Relaxed structures: MnFeGa12

One point defect at a time was put into MnFeGa12: Ga vacancy (next to 2 Fe and 9 Ga); Ga vacancy (next to 1 Fe, 9 Ga and 1 Mn). The perfect cell has 28 atoms. Its lattice was held, and the atoms relaxed.

MnFeGa12 (Amm2), relaxed in r2SCAN+SOC:
{"group": "Amm2", "cell": {"a": 8.935, "b": 7.393, "c": 6.494}, "sites": [["Fe", "2b", 0.5, 0, 0.1085], ["Ga", "4c", 0.1468, 0, 0.6844], ["Ga", "4c", 0.353, 0, 0.4249], ["Ga", "4d", 0, 0.1827, 0.3266], ["Ga", "4e", 0.5, 0.1828, 0.7841], ["Ga", "8f", 0.2507, 0.1758, 0.0534], ["Mn", "2a", 0, 0, 0.0017]]}

A neutral Ga vacancy (next to 2 Fe and 9 Ga) in MnFeGa12 (Amm2), 28-atom cell, relaxed in r2SCAN:
27
Lattice="0 0 -6.4932 0 -7.3872 0 -8.9447 0 0" pbc="T T T"
Ga -6.619 -6.168 -6.25
Ga -2.326 -6.168 -6.25
Ga -6.664 -1.278 -6.059
Ga -2.28 -1.278 -6.059
Fe -4.472 -0.092 -5.649
Ga -7.602 -3.581 -5.342
Ga -1.343 -3.581 -5.342
Ga -4.472 -5.004 -4.655
Ga -4.472 -2.254 -4.588
Ga 0 -5.902 -4.535
Ga 0 -1.266 -4.341
Ga -5.737 -7.265 -3.595
Ga -3.208 -7.265 -3.595
Mn 0 -3.727 -3.281
Ga -6.641 -4.98 -2.855
Ga -2.304 -4.98 -2.855
Ga -6.712 -2.433 -2.866
Ga -2.233 -2.433 -2.866
Fe -4.472 -3.511 -2.574
Ga -7.639 -0.131 -2.08
Ga -1.305 -0.131 -2.08
Ga -4.472 -1.167 -1.411
Ga 0 -5.148 -1.243
Ga 0 -2.43 -1.079
Ga -5.727 -3.922 -0.533
Ga -3.218 -3.922 -0.533
Mn 0 -7.36 -0.029

A neutral Ga vacancy (next to 2 Fe and 9 Ga) in MnFeGa12 (Amm2), 28-atom cell, relaxed in PBEsol:
27
Lattice="0 0 -6.473 0 -7.3769 0 -8.9117 0 0" pbc="T T T"
Ga -6.572 -6.145 -6.226
Ga -2.34 -6.145 -6.226
Ga -6.654 -1.295 -6.076
Ga -2.258 -1.295 -6.076
Fe -4.456 -0.069 -5.644
Ga -7.564 -3.686 -5.299
Ga -1.347 -3.686 -5.299
Ga -4.456 -5.021 -4.632
Ga -4.456 -2.292 -4.636
Ga 0 -5.987 -4.418
Ga 0 -1.332 -4.357
Ga -5.736 -7.309 -3.62
Ga -3.176 -7.309 -3.62
Mn 0 -3.706 -3.255
Ga -6.687 -2.414 -2.874
Ga -2.225 -2.414 -2.874
Ga -6.603 -4.974 -2.822
Ga -2.309 -4.974 -2.822
Fe -4.456 -3.519 -2.587
Ga -7.606 -0.055 -2.066
Ga -1.305 -0.055 -2.066
Ga -4.456 -1.117 -1.43
Ga 0 -5.074 -1.151
Ga 0 -2.383 -1.087
Ga -5.717 -3.807 -0.537
Ga -3.195 -3.807 -0.537
Mn 0 -7.371 -0.022

A neutral Ga vacancy (next to 2 Fe and 9 Ga) in MnFeGa12 (Amm2), 28-atom cell, relaxed in r2SCAN+SOC:
27
Lattice="0 0 -6.4944 0 -7.3935 0 -8.9348 0 0" pbc="T T T"
Ga -6.611 -6.174 -6.256
Ga -2.323 -6.174 -6.256
Ga -6.658 -1.273 -6.053
Ga -2.277 -1.273 -6.053
Fe -4.467 -0.092 -5.65
Ga -7.595 -3.573 -5.345
Ga -1.34 -3.573 -5.345
Ga -4.467 -5.005 -4.657
Ga -4.467 -2.253 -4.587
Ga 0 -5.899 -4.544
Ga 0 -1.26 -4.337
Ga -5.731 -7.266 -3.593
Ga -3.204 -7.266 -3.593
Mn 0 -3.734 -3.284
Ga -6.636 -4.985 -2.859
Ga -2.299 -4.985 -2.859
Ga -6.705 -2.438 -2.864
Ga -2.23 -2.438 -2.864
Fe -4.467 -3.513 -2.575
Ga -7.629 -0.143 -2.077
Ga -1.306 -0.143 -2.077
Ga -4.467 -1.175 -1.411
Ga 0 -5.161 -1.252
Ga 0 -2.441 -1.078
Ga -5.72 -3.93 -0.533
Ga -3.215 -3.93 -0.533
Mn 0 -7.363 -0.028
